Relaxed point defects in Y2Mo3O12 (Pbcn)

Each is one defect in a periodic cell, named by the atoms that it adds and removes. Nearby atoms may have rearranged, and its site needn't be the most stable one. Unless it was free, the lattice is the bulk crystal's, which may come from another functional.

Sn in place of one Y atom (Mo12O48SnY7, charge +1), relaxed in r2SCAN:
68
Lattice="0 10.0194 0 0 0 10.1281 13.9813 0 0" pbc="T T T"
O 10.711 3.166 0.207
O 10.326 8.208 0.238
Sn 1.586 2.497 0.317
Y 5.323 7.519 0.331
O 13.603 3.073 0.627
O 7.452 8.207 0.66
O 12.112 5.569 0.842
O 8.925 0.635 0.87
Mo 12.05 3.835 1.12
Mo 8.986 8.918 1.157
O 7.838 3.744 1.402
O 13.255 8.777 1.363
O 1.246 0.888 1.572
O 5.818 5.791 1.69
O 2.159 3.598 1.967
O 4.676 8.613 2.204
Mo 6.969 4.763 2.549
Mo 0.123 9.828 2.481
O 11.783 3.542 2.829
O 9.234 8.619 2.872
O 12.931 0.78 3.345
O 8.128 5.784 3.391
O 1 8.845 3.644
O 6.112 3.751 3.71
Mo 1.979 3.927 3.735
Mo 4.968 8.919 3.918
O 1.918 5.654 4.064
O 4.993 0.633 4.238
O 0.484 3.205 4.28
O 6.517 8.228 4.363
O 3.292 3.22 4.656
Y 12.346 2.481 4.767
Y 8.621 7.51 4.751
O 3.703 8.165 4.895
O 10.306 1.803 5.315
O 10.681 6.797 5.28
Y 5.32 2.524 5.405
Y 1.658 7.503 5.383
O 13.51 6.871 5.695
O 7.433 1.803 5.757
O 12.096 4.372 5.93
O 8.926 9.38 5.963
Mo 8.971 1.097 6.244
Mo 12.005 6.115 6.212
O 7.841 6.266 6.444
O 13.233 1.279 6.483
O 5.793 4.259 6.759
O 1.234 9.267 6.812
O 2.186 6.267 7.245
O 4.595 1.506 7.363
Mo 6.961 5.278 7.604
Mo 0.115 0.301 7.662
O 11.773 6.446 7.931
O 9.202 1.406 7.962
O 8.098 4.242 8.468
O 12.953 9.296 8.507
O 6.113 6.328 8.738
O 0.972 1.36 8.838
Mo 1.978 5.929 8.961
Mo 4.83 1.181 9.071
O 1.87 4.152 9.26
O 4.882 9.464 9.333
O 6.381 1.852 9.533
O 0.493 6.699 9.469
Y 8.576 2.514 9.828
Y 12.36 7.512 9.821
O 3.299 6.639 9.866
O 3.501 1.91 10.057

Sn in place of one Y atom (Mo12O48SnY7, charge -1), relaxed in r2SCAN:
68
Lattice="0 10.0194 0 0 0 10.1281 13.9813 0 0" pbc="T T T"
O 10.614 3.23 0.214
O 10.239 8.22 0.154
Y 5.317 7.457 0.334
Sn 1.667 2.531 0.382
O 13.413 3.238 0.729
O 7.437 8.2 0.758
O 8.914 0.639 0.901
O 11.962 5.699 0.906
Mo 11.898 3.957 1.194
Mo 8.986 8.918 1.171
O 7.823 3.703 1.36
O 13 8.666 1.442
O 1.129 0.574 1.668
O 5.846 5.758 1.715
O 4.691 8.612 2.165
O 2.511 3.825 2.374
Mo 7.013 4.733 2.535
Mo 13.912 9.697 2.554
O 11.616 3.643 2.912
O 9.32 8.603 2.876
O 12.806 0.805 3.356
O 8.189 5.759 3.362
O 6.167 3.737 3.71
O 0.757 8.7 3.757
Mo 5.002 8.97 3.86
Mo 2.069 4.001 4.034
O 5.106 0.697 4.066
O 0.487 3.239 4.309
O 6.53 8.226 4.334
O 1.982 5.733 4.385
Y 12.383 2.535 4.705
Y 8.653 7.504 4.723
O 3.693 8.342 4.855
O 3.31 3.223 5.038
O 10.307 1.81 5.244
O 10.705 6.817 5.254
Y 5.353 2.494 5.388
Y 1.651 7.624 5.474
O 7.493 1.806 5.775
O 13.524 6.852 5.901
O 8.967 9.367 5.93
O 12.063 4.383 5.968
Mo 9.035 1.089 6.22
Mo 11.973 6.114 6.267
O 7.851 6.286 6.431
O 13.065 1.32 6.451
O 5.858 4.224 6.754
O 1.151 9.365 6.797
O 4.76 1.243 7.125
O 2.405 6.611 7.316
Mo 13.93 0.332 7.63
Mo 7.012 5.253 7.591
O 9.339 1.394 7.93
O 11.604 6.402 7.964
O 8.18 4.231 8.421
O 12.79 9.287 8.471
Mo 5.041 0.947 8.847
O 0.765 1.372 8.771
O 6.158 6.241 8.771
O 1.935 4.392 9.034
Mo 2.011 6.13 8.966
O 5.105 9.222 9.145
O 6.564 1.711 9.329
O 0.437 6.804 9.414
O 3.751 1.633 9.78
Y 8.623 2.477 9.778
Y 12.326 7.523 9.797
O 3.276 6.72 10.064

Sn in place of one Y atom (Mo12O48SnY7, atomic moments summing to 0.9 μB), loosely relaxed in r2SCAN:
68
Lattice="0 10.0194 0 0 0 10.1281 13.9813 0 0" pbc="T T T"
O 10.665 3.202 0.219
O 10.302 8.217 0.211
Sn 1.612 2.512 0.344
Y 5.317 7.512 0.335
O 13.516 3.158 0.679
O 7.453 8.207 0.69
O 8.925 0.64 0.884
O 12.049 5.637 0.885
Mo 11.981 3.898 1.165
Mo 8.991 8.921 1.162
O 7.827 3.727 1.394
O 13.183 8.756 1.382
O 1.231 0.793 1.658
O 5.833 5.786 1.702
O 2.282 3.678 2.083
O 4.682 8.609 2.204
Mo 0.06 9.79 2.523
Mo 6.982 4.754 2.55
O 11.704 3.592 2.879
O 9.271 8.613 2.875
O 12.876 0.797 3.358
O 8.152 5.773 3.386
O 6.129 3.751 3.719
O 0.903 8.791 3.704
Mo 2.013 3.955 3.822
Mo 4.987 8.931 3.91
O 5.058 0.649 4.193
O 1.949 5.687 4.156
O 0.476 3.225 4.274
O 6.529 8.216 4.358
Y 12.363 2.501 4.748
Y 8.643 7.507 4.741
O 3.301 3.214 4.772
O 3.71 8.221 4.898
O 10.299 1.813 5.292
O 10.691 6.8 5.279
Y 5.323 2.515 5.415
Y 1.656 7.531 5.414
O 7.451 1.809 5.778
O 13.517 6.846 5.786
O 8.939 9.378 5.948
O 12.078 4.368 5.965
Mo 8.992 1.097 6.24
Mo 11.99 6.107 6.249
O 7.849 6.28 6.443
O 13.169 1.284 6.464
O 5.812 4.263 6.757
O 1.208 9.282 6.788
O 4.637 1.444 7.301
O 2.274 6.375 7.263
Mo 0.059 0.294 7.635
Mo 6.977 5.28 7.602
O 9.256 1.4 7.956
O 11.699 6.427 7.958
O 8.119 4.245 8.456
O 12.898 9.279 8.492
O 6.129 6.316 8.748
O 0.922 1.336 8.783
Mo 4.902 1.125 9.017
Mo 2.002 5.998 8.964
O 1.927 4.235 9.191
O 4.932 9.402 9.292
O 6.463 1.804 9.464
O 0.472 6.715 9.452
Y 8.601 2.507 9.814
Y 12.366 7.52 9.823
O 3.303 6.688 9.937
O 3.624 1.866 10.004

Sn in place of one Y atom (Mo12O48SnY7, charge +1), loosely relaxed in HSE06:
68
Lattice="0 10.0194 0 0 0 10.1281 13.9813 0 0" pbc="T T T"
Sn 1.556 2.496 0.301
O 10.684 3.144 0.252
Y 5.347 7.521 0.316
O 10.358 8.186 0.281
O 13.561 3.052 0.53
O 7.494 8.183 0.566
O 8.926 0.592 0.829
O 12.117 5.53 0.806
Mo 12.049 3.815 1.093
Mo 8.987 8.892 1.127
O 7.863 3.741 1.435
O 13.228 8.769 1.406
O 1.192 0.877 1.536
O 5.86 5.781 1.658
O 2.055 3.572 1.995
O 4.775 8.597 2.232
Mo 6.97 4.755 2.544
Mo 0.12 9.818 2.482
O 11.883 3.526 2.799
O 9.137 8.595 2.839
O 12.973 0.768 3.38
O 8.085 5.774 3.42
O 1.022 8.847 3.61
O 6.092 3.748 3.67
Mo 1.977 3.898 3.756
Mo 4.97 8.898 3.946
O 1.918 5.606 4.103
O 4.998 0.595 4.279
O 0.533 3.178 4.38
O 6.477 8.202 4.464
O 3.323 3.205 4.604
Y 12.37 2.488 4.781
Y 8.6 7.511 4.765
O 3.67 8.142 4.85
O 10.652 6.812 5.328
O 10.339 1.821 5.357
Y 5.346 2.522 5.387
Y 1.631 7.499 5.371
O 13.469 6.901 5.597
O 7.478 1.832 5.658
O 12.102 4.417 5.887
O 8.927 9.424 5.92
Mo 8.971 1.122 6.215
Mo 12.012 6.142 6.184
O 13.202 1.281 6.519
O 7.865 6.27 6.481
O 5.837 4.27 6.727
O 1.186 9.281 6.78
O 2.088 6.29 7.281
O 4.697 1.526 7.396
Mo 6.963 5.286 7.604
Mo 0.108 0.309 7.661
O 9.106 1.427 7.93
O 11.875 6.471 7.899
O 8.054 4.251 8.501
O 12.991 9.308 8.541
O 6.092 6.328 8.703
O 0.989 1.366 8.797
Mo 1.973 5.951 8.99
Mo 4.83 1.205 9.103
O 1.862 4.193 9.305
O 4.882 9.504 9.37
O 6.34 1.878 9.631
O 0.536 6.72 9.57
Y 8.558 2.511 9.843
O 3.329 6.653 9.82
Y 12.384 7.506 9.834
O 3.469 1.926 10.025

Sn in place of one Y atom (Mo12O48SnY7, atomic moments summing to 1 μB), loosely relaxed in HSE06:
68
Lattice="0 10.0194 0 0 0 10.1281 13.9813 0 0" pbc="T T T"
Sn 1.587 2.51 0.329
O 10.632 3.19 0.26
Y 5.346 7.515 0.322
O 10.335 8.199 0.254
O 13.467 3.129 0.578
O 7.496 8.182 0.594
O 8.93 0.6 0.844
O 12.049 5.599 0.845
Mo 11.98 3.878 1.135
Mo 8.992 8.898 1.134
O 7.852 3.726 1.428
O 13.154 8.747 1.422
O 1.176 0.775 1.631
O 5.873 5.776 1.67
O 2.184 3.655 2.126
O 4.783 8.594 2.232
Mo 6.983 4.748 2.547
Mo 0.05 9.777 2.527
O 11.803 3.574 2.847
O 9.173 8.591 2.845
O 12.911 0.781 3.394
O 8.111 5.763 3.417
O 6.105 3.749 3.678
O 0.924 8.787 3.669
Mo 2.009 3.929 3.859
Mo 4.99 8.91 3.941
O 5.054 0.612 4.239
O 1.947 5.642 4.203
O 0.516 3.2 4.384
O 6.487 8.188 4.461
O 3.331 3.202 4.742
Y 12.381 2.505 4.761
Y 8.618 7.51 4.756
O 3.675 8.207 4.855
O 10.329 1.829 5.334
O 10.658 6.817 5.317
Y 5.349 2.516 5.398
Y 1.631 7.528 5.399
O 7.494 1.839 5.678
O 13.475 6.876 5.68
O 12.075 4.41 5.922
O 8.938 9.419 5.909
Mo 8.99 1.12 6.211
Mo 11.993 6.132 6.214
O 13.141 1.285 6.499
O 7.874 6.284 6.481
O 5.855 4.276 6.727
O 1.161 9.291 6.754
O 4.741 1.467 7.328
O 2.175 6.393 7.292
Mo 0.054 0.3 7.632
Mo 6.979 5.289 7.603
O 9.161 1.42 7.925
O 11.801 6.451 7.923
O 8.078 4.255 8.489
O 12.94 9.288 8.523
O 0.943 1.335 8.741
O 6.107 6.317 8.713
Mo 4.913 1.145 9.04
Mo 2.001 6.025 8.992
O 1.928 4.281 9.235
O 4.947 9.439 9.328
O 6.43 1.825 9.562
O 0.515 6.74 9.551
Y 8.582 2.505 9.83
Y 12.389 7.516 9.837
O 3.338 6.706 9.89
O 3.599 1.882 9.954

Sn in place of one Y atom (Mo12O48SnY7, charge -1), loosely relaxed in HSE06:
68
Lattice="0 10.0194 0 0 0 10.1281 13.9813 0 0" pbc="T T T"
O 10.273 8.2 0.195
O 10.583 3.218 0.253
Y 5.345 7.457 0.322
Sn 1.65 2.526 0.356
O 13.372 3.218 0.619
O 7.48 8.167 0.654
O 8.921 0.6 0.859
O 11.964 5.661 0.86
Mo 8.984 8.895 1.142
Mo 11.904 3.936 1.16
O 7.848 3.701 1.397
O 12.967 8.664 1.477
O 1.082 0.548 1.636
O 5.884 5.743 1.681
O 4.79 8.589 2.197
O 2.418 3.831 2.425
Mo 7.011 4.724 2.537
Mo 13.903 9.684 2.553
O 9.222 8.579 2.849
O 11.716 3.627 2.879
O 12.844 0.793 3.389
O 8.145 5.746 3.397
O 6.136 3.733 3.671
O 0.784 8.696 3.713
Mo 5.007 8.946 3.893
O 5.115 0.656 4.111
Mo 2.066 3.993 4.093
O 0.517 3.221 4.422
O 1.979 5.708 4.45
O 6.49 8.199 4.437
Y 12.399 2.536 4.72
Y 8.626 7.506 4.74
O 3.664 8.326 4.816
O 3.345 3.216 5.028
O 10.336 1.826 5.283
O 10.668 6.838 5.295
Y 5.379 2.493 5.376
Y 1.628 7.629 5.452
O 7.537 1.838 5.675
O 13.482 6.887 5.802
O 12.056 4.42 5.926
O 8.962 9.404 5.89
Mo 9.032 1.109 6.189
Mo 11.972 6.136 6.235
O 13.036 1.314 6.481
O 7.871 6.289 6.47
O 5.896 4.236 6.725
O 1.116 9.379 6.753
O 4.866 1.263 7.153
O 2.307 6.641 7.337
Mo 13.928 0.331 7.62
Mo 7.01 5.26 7.593
O 9.242 1.411 7.901
O 11.702 6.42 7.938
O 8.136 4.24 8.453
O 12.834 9.291 8.496
O 0.793 1.362 8.722
O 6.127 6.24 8.733
Mo 5.053 0.962 8.873
Mo 2.008 6.159 8.993
O 1.931 4.437 9.056
O 5.111 9.254 9.184
O 6.53 1.726 9.427
O 0.475 6.832 9.518
O 3.731 1.643 9.725
Y 8.602 2.473 9.794
Y 12.351 7.523 9.815
O 3.313 6.74 10.024

Cl in place of one O atom (ClMo12O47Y8, charge +1), loosely relaxed in r2SCAN:
68
Lattice="0 10.0194 0 0 0 10.1281 13.9813 0 0" pbc="T T T"
Y 1.546 2.456 0.117
O 10.725 3.202 0.154
O 10.292 8.239 0.24
Y 5.363 7.48 0.342
O 7.463 8.204 0.742
O 13.563 3.301 0.794
O 8.925 0.651 0.942
O 11.982 5.694 0.868
Mo 11.961 3.96 1.15
Mo 8.993 8.93 1.214
O 13.222 8.851 1.248
O 7.843 3.69 1.429
O 1.215 0.897 1.694
O 5.821 5.724 1.697
Cl 3.066 3.929 2.052
O 4.718 8.604 2.192
Mo 0.049 9.826 2.465
Mo 6.962 4.704 2.568
O 11.606 3.659 2.85
O 9.282 8.602 2.921
O 12.836 0.792 3.299
O 8.097 5.731 3.435
O 0.879 8.783 3.624
O 6.051 3.694 3.706
Mo 4.978 8.944 3.896
O 0.529 3.119 4.115
Mo 2.073 3.886 4.081
O 4.949 0.672 4.158
O 6.53 8.286 4.393
O 1.893 5.541 4.508
Y 12.234 2.504 4.64
Y 8.625 7.482 4.766
O 3.687 8.183 4.835
O 3.17 3.123 5.17
O 10.257 1.79 5.255
O 10.677 6.734 5.272
Y 5.412 2.444 5.442
Y 1.626 7.644 5.423
O 13.506 6.89 5.721
O 7.452 1.691 5.825
O 12.184 4.348 5.892
O 9.018 9.315 6.021
Mo 12.017 6.083 6.205
Mo 9.024 1.035 6.273
O 13.02 1.247 6.304
O 7.833 6.254 6.463
O 1.121 9.343 6.723
O 5.836 4.196 6.77
O 4.707 1.314 7.241
O 2.287 6.542 7.282
Mo 13.839 0.266 7.5
Mo 6.984 5.236 7.619
O 11.752 6.366 7.923
O 9.32 1.391 7.969
O 12.697 9.225 8.303
O 8.145 4.224 8.473
O 0.631 1.334 8.675
O 6.115 6.246 8.77
Mo 4.97 1.054 8.962
Mo 1.994 6.136 8.971
O 1.902 4.377 9.177
O 5.021 9.344 9.274
O 6.498 1.788 9.434
O 0.465 6.846 9.46
Y 8.631 2.492 9.831
Y 12.307 7.538 9.773
O 3.625 1.786 9.856
O 3.284 6.775 9.986

Cl in place of one O atom (ClMo12O47Y8, charge -1), loosely relaxed in r2SCAN:
68
Lattice="0 10.0194 0 0 0 10.1281 13.9813 0 0" pbc="T T T"
O 10.728 3.202 0.118
O 10.267 8.198 0.174
Y 1.666 2.455 0.39
Y 5.325 7.519 0.353
O 7.446 8.265 0.722
O 13.538 3.195 0.756
O 9.002 0.665 0.86
O 12.024 5.645 0.89
Mo 11.978 3.9 1.159
Mo 9.007 8.948 1.156
O 7.909 3.742 1.42
O 13.111 8.658 1.389
O 5.872 5.784 1.63
O 1.155 0.659 1.676
O 2.505 3.387 2.218
O 4.651 8.625 2.202
Mo 7.002 4.771 2.536
Mo 0.001 9.672 2.542
O 11.609 3.557 2.839
O 9.304 8.633 2.864
O 12.822 0.668 3.385
O 8.109 5.822 3.43
O 6.054 3.792 3.653
O 0.861 8.642 3.688
Mo 2.154 3.89 3.885
Mo 4.957 8.998 3.899
O 4.976 0.729 4.118
O 0.443 3.204 4.2
O 2.227 5.616 4.252
O 6.519 8.32 4.345
Y 12.49 2.515 4.683
Y 8.63 7.571 4.742
O 3.703 8.293 4.915
O 10.318 1.859 5.259
Y 5.235 2.593 5.343
O 10.682 6.839 5.255
Y 1.683 7.451 5.404
O 7.443 1.947 5.607
O 13.531 6.753 5.74
Cl 2.568 2.647 5.933
O 11.98 4.355 5.922
O 8.885 9.47 5.885
Mo 8.953 1.202 6.146
Mo 11.97 6.085 6.206
O 13.158 1.248 6.445
O 7.846 6.356 6.46
O 5.801 4.329 6.697
O 1.154 9.184 6.774
O 4.997 1.37 7.242
O 2.32 6.373 7.284
Mo 0.013 0.228 7.606
Mo 6.953 5.328 7.581
O 9.168 1.511 7.876
O 11.691 6.393 7.921
O 12.807 9.231 8.438
O 8.08 4.297 8.462
O 6.083 6.346 8.722
O 0.841 1.218 8.804
Mo 5.059 1.069 8.969
Mo 2.004 6.074 8.991
O 5.075 9.345 9.244
O 1.942 4.346 9.31
O 0.453 6.787 9.411
O 6.54 1.797 9.59
O 3.673 1.79 9.788
Y 8.646 2.55 9.8
Y 12.326 7.496 9.783
O 3.275 6.813 9.97

Cl in place of one O atom (ClMo12O47Y8, atomic moments summing to 0.8 μB), relaxed in r2SCAN:
68
Lattice="0 10.0194 0 0 0 10.1281 13.9813 0 0" pbc="T T T"
Y 1.618 2.483 0.214
O 10.736 3.21 0.183
O 10.297 8.236 0.228
Y 5.349 7.481 0.315
O 7.458 8.235 0.691
O 13.573 3.295 0.79
O 8.949 0.666 0.912
O 12.003 5.694 0.913
Mo 11.982 3.954 1.184
Mo 8.992 8.944 1.18
O 13.205 8.841 1.294
O 7.874 3.717 1.379
O 1.189 0.904 1.743
O 5.895 5.789 1.695
Cl 3.157 3.983 1.978
O 4.674 8.607 2.147
Mo 7.028 4.739 2.539
Mo 0.01 9.845 2.509
O 11.637 3.64 2.879
O 9.258 8.62 2.891
O 12.774 0.795 3.324
O 8.2 5.736 3.394
O 6.143 3.737 3.687
O 0.827 8.818 3.68
Mo 4.98 8.912 3.856
Mo 2.012 3.931 4.044
O 5.091 0.628 4.133
O 1.79 5.682 4.213
O 0.443 3.157 4.342
O 6.503 8.158 4.311
Y 12.319 2.533 4.716
Y 8.625 7.497 4.741
O 3.674 8.231 4.827
O 3.259 3.095 4.987
O 10.283 1.785 5.264
O 10.674 6.815 5.295
Y 5.348 2.487 5.369
Y 1.616 7.556 5.366
O 7.468 1.806 5.786
O 13.489 6.862 5.837
O 12.044 4.375 5.969
O 8.909 9.357 5.959
Mo 8.999 1.077 6.241
Mo 11.961 6.11 6.271
O 13.069 1.251 6.399
O 7.834 6.263 6.433
O 5.832 4.215 6.746
O 1.133 9.283 6.743
O 4.759 1.34 7.215
O 2.299 6.463 7.223
Mo 13.92 0.254 7.564
Mo 6.989 5.239 7.589
O 9.3 1.387 7.952
O 11.655 6.399 7.984
O 8.158 4.221 8.429
O 12.764 9.234 8.385
O 0.764 1.287 8.741
O 6.132 6.244 8.754
Mo 5.005 1.046 8.93
Mo 1.997 6.096 8.916
O 1.9 4.345 9.135
O 5.069 9.328 9.21
O 6.524 1.785 9.432
O 0.463 6.812 9.397
O 3.658 1.742 9.837
Y 8.655 2.504 9.798
Y 12.336 7.535 9.807
O 3.293 6.764 9.908

Cl in place of one O atom (ClMo12O47Y8, charge +1), loosely relaxed in HSE06:
68
Lattice="0 10.0194 0 0 0 10.1281 13.9813 0 0" pbc="T T T"
Y 1.528 2.454 0.088
O 10.685 3.192 0.197
Y 5.385 7.479 0.328
O 10.327 8.226 0.272
O 7.505 8.175 0.631
O 13.518 3.282 0.689
O 11.979 5.663 0.833
O 8.926 0.61 0.894
Mo 11.956 3.945 1.126
Mo 8.991 8.905 1.175
O 13.184 8.855 1.293
O 7.865 3.687 1.465
O 1.162 0.893 1.66
O 5.867 5.715 1.665
Cl 3.006 3.928 2.055
O 4.822 8.583 2.223
Mo 0.039 9.828 2.472
Mo 6.959 4.694 2.567
O 11.7 3.647 2.831
O 9.184 8.574 2.881
O 12.862 0.788 3.338
O 8.053 5.715 3.464
O 0.894 8.794 3.599
O 6.032 3.691 3.673
Mo 4.982 8.918 3.927
Mo 2.081 3.883 4.129
O 4.96 0.629 4.203
O 0.564 3.098 4.227
O 6.493 8.261 4.488
O 1.903 5.523 4.558
Y 12.244 2.508 4.659
Y 8.605 7.477 4.773
O 3.659 8.161 4.795
O 3.209 3.117 5.161
O 10.283 1.803 5.298
O 10.644 6.734 5.319
Y 5.44 2.443 5.429
Y 1.602 7.647 5.409
O 13.464 6.923 5.635
O 7.488 1.709 5.717
O 12.191 4.387 5.858
O 9.01 9.346 5.973
Mo 9.014 1.048 6.244
Mo 12.023 6.105 6.181
O 12.989 1.247 6.338
O 7.856 6.259 6.497
O 5.879 4.209 6.736
O 1.086 9.356 6.685
O 4.817 1.336 7.275
O 2.188 6.56 7.305
Mo 13.837 0.27 7.495
Mo 6.985 5.245 7.617
O 9.215 1.397 7.941
O 11.846 6.384 7.897
O 12.742 9.23 8.333
O 8.105 4.234 8.5
O 0.655 1.332 8.634
O 6.093 6.25 8.73
Mo 4.976 1.071 8.994
Mo 1.988 6.154 8.994
O 1.901 4.411 9.209
O 5.026 9.378 9.313
O 6.458 1.808 9.536
O 0.505 6.873 9.552
O 3.6 1.788 9.818
Y 8.603 2.49 9.844
Y 12.335 7.534 9.788
O 3.319 6.783 9.934

Cl in place of one O atom (ClMo12O47Y8, atomic moments summing to 0.9 μB), loosely relaxed in HSE06:
68
Lattice="0 10.0194 0 0 0 10.1281 13.9813 0 0" pbc="T T T"
Y 1.592 2.476 0.169
O 10.696 3.198 0.219
Y 5.374 7.48 0.306
O 10.328 8.223 0.264
O 7.498 8.211 0.591
O 13.53 3.272 0.682
O 8.947 0.625 0.867
O 12.002 5.66 0.87
Mo 8.989 8.92 1.147
Mo 11.979 3.936 1.151
O 13.173 8.842 1.331
O 7.894 3.713 1.414
O 1.146 0.895 1.693
O 5.936 5.775 1.664
Cl 3.069 3.97 2.005
O 4.772 8.585 2.183
Mo 7.025 4.728 2.54
Mo 0.011 9.844 2.504
O 11.732 3.627 2.85
O 9.162 8.597 2.856
O 12.817 0.792 3.353
O 8.156 5.724 3.424
O 0.858 8.827 3.642
O 6.121 3.732 3.655
Mo 4.983 8.892 3.892
Mo 2.021 3.917 4.116
O 5.089 0.591 4.181
O 1.785 5.654 4.272
O 6.461 8.132 4.419
O 0.481 3.127 4.465
Y 12.339 2.537 4.729
Y 8.599 7.5 4.752
O 3.642 8.223 4.794
O 3.298 3.081 4.995
O 10.315 1.793 5.301
O 10.638 6.833 5.329
Y 1.592 7.561 5.35
Y 5.378 2.484 5.365
O 7.514 1.829 5.686
O 13.442 6.899 5.731
O 12.041 4.418 5.921
O 8.919 9.391 5.916
Mo 8.999 1.093 6.212
Mo 11.96 6.137 6.235
O 13.034 1.247 6.429
O 7.859 6.27 6.472
O 5.874 4.229 6.72
O 1.096 9.294 6.705
O 4.864 1.354 7.25
O 2.204 6.483 7.251
Mo 13.914 0.254 7.552
Mo 6.992 5.249 7.591
O 9.205 1.402 7.923
O 11.746 6.421 7.948
O 12.806 9.237 8.413
O 8.12 4.234 8.462
O 0.784 1.285 8.686
O 6.112 6.249 8.72
Mo 1.996 6.116 8.944
Mo 5.009 1.062 8.962
O 1.909 4.38 9.164
O 5.064 9.362 9.258
O 6.482 1.804 9.531
O 0.506 6.837 9.494
O 3.628 1.747 9.794
Y 8.626 2.5 9.81
Y 12.36 7.531 9.818
O 3.331 6.769 9.866

Cl in place of one O atom (ClMo12O47Y8, charge -1), relaxed in HSE06:
68
Lattice="0 10.0194 0 0 0 10.1281 13.9813 0 0" pbc="T T T"
O 10.674 3.191 0.238
O 10.314 8.227 0.247
Y 5.352 7.479 0.297
Y 1.666 2.577 0.413
O 7.485 8.228 0.562
O 13.503 3.272 0.665
O 8.937 0.629 0.856
O 11.981 5.659 0.883
Mo 8.976 8.924 1.13
Mo 11.969 3.931 1.166
O 7.925 3.705 1.413
O 13.123 8.789 1.403
O 1.12 0.827 1.712
O 6.048 5.836 1.669
Cl 3.36 4.111 1.87
O 4.75 8.564 2.181
Mo 7.093 4.746 2.546
Mo 13.966 9.811 2.548
O 9.141 8.598 2.841
O 11.752 3.601 2.867
O 12.807 0.778 3.402
O 8.257 5.713 3.425
O 6.188 3.775 3.672
O 0.844 8.807 3.684
Mo 1.932 3.93 3.937
Mo 4.975 8.846 3.895
O 1.7 5.7 4.02
O 5.123 0.534 4.199
O 6.45 8.062 4.403
O 0.474 3.155 4.595
O 3.312 3.007 4.66
Y 8.599 7.505 4.747
Y 12.398 2.531 4.787
O 3.637 8.187 4.805
O 10.305 1.804 5.309
Y 5.267 2.506 5.302
O 10.63 6.86 5.341
Y 1.577 7.465 5.318
O 7.485 1.855 5.665
O 13.428 6.863 5.763
O 8.88 9.409 5.89
O 11.971 4.419 5.965
Mo 8.965 1.116 6.191
Mo 11.93 6.137 6.263
O 13.112 1.279 6.528
O 7.841 6.266 6.459
O 5.833 4.241 6.696
O 1.129 9.267 6.763
O 2.187 6.411 7.223
O 4.814 1.401 7.251
Mo 0.029 0.283 7.646
Mo 6.961 5.243 7.569
O 9.169 1.408 7.91
O 11.708 6.443 7.972
O 8.088 4.225 8.44
O 12.875 9.275 8.503
O 6.095 6.249 8.705
O 0.879 1.296 8.799
Mo 1.985 6.095 8.929
Mo 4.987 1.074 8.958
O 1.898 4.374 9.187
O 5.063 9.365 9.242
O 6.468 1.814 9.523
O 0.493 6.819 9.476
O 3.628 1.729 9.83
Y 8.617 2.503 9.795
O 3.326 6.789 9.818
Y 12.372 7.539 9.836

F in place of one O atom (FMo12O47Y8, charge -1, atomic moments summing to 1.8 μB), loosely relaxed in r2SCAN:
68
Lattice="0 10.0194 0 0 0 10.1281 13.9813 0 0" pbc="T T T"
O 10.671 3.206 0.148
O 10.267 8.226 0.2
Y 1.653 2.534 0.351
Y 5.333 7.483 0.362
O 13.475 3.234 0.669
O 7.455 8.214 0.762
O 8.932 0.654 0.918
O 11.972 5.678 0.867
Mo 11.94 3.934 1.136
Mo 8.998 8.933 1.196
O 7.863 3.743 1.355
O 13.065 8.715 1.38
O 1.113 0.707 1.609
O 5.841 5.764 1.741
O 2.214 3.504 2.12
O 4.685 8.611 2.185
Mo 7.038 4.748 2.544
Mo 13.945 9.755 2.505
O 11.613 3.599 2.838
O 9.314 8.628 2.903
O 12.796 0.786 3.341
O 8.216 5.784 3.352
O 6.252 3.722 3.727
O 0.831 8.78 3.682
Mo 2.156 3.994 3.898
Mo 5.001 8.934 3.894
O 5.102 0.653 4.147
F 0.269 3.27 4.11
O 1.857 5.767 4.233
O 6.542 8.203 4.353
Y 12.279 2.507 4.692
Y 8.642 7.501 4.744
O 3.44 3.244 4.934
O 3.713 8.256 4.882
O 10.259 1.799 5.257
O 10.684 6.804 5.263
Y 5.34 2.502 5.405
Y 1.646 7.523 5.367
O 7.467 1.749 5.843
O 13.491 6.859 5.846
O 12.073 4.361 5.931
O 8.97 9.331 5.995
Mo 9.015 1.055 6.268
Mo 11.969 6.097 6.25
O 13.115 1.327 6.4
O 7.855 6.268 6.442
O 1.141 9.311 6.741
O 5.872 4.217 6.81
O 4.708 1.334 7.238
O 2.31 6.494 7.284
Mo 13.943 0.289 7.572
Mo 7.023 5.257 7.624
O 9.331 1.379 7.972
O 11.643 6.376 7.965
O 8.204 4.238 8.444
O 12.778 9.257 8.392
O 0.793 1.284 8.752
O 6.18 6.263 8.803
Mo 4.986 1.043 8.949
Mo 2.002 6.11 8.968
O 1.94 4.364 9.169
O 5.058 9.322 9.247
O 6.525 1.783 9.407
O 0.452 6.809 9.439
Y 8.629 2.493 9.798
Y 12.327 7.527 9.776
O 3.687 1.764 9.886
O 3.293 6.792 9.964
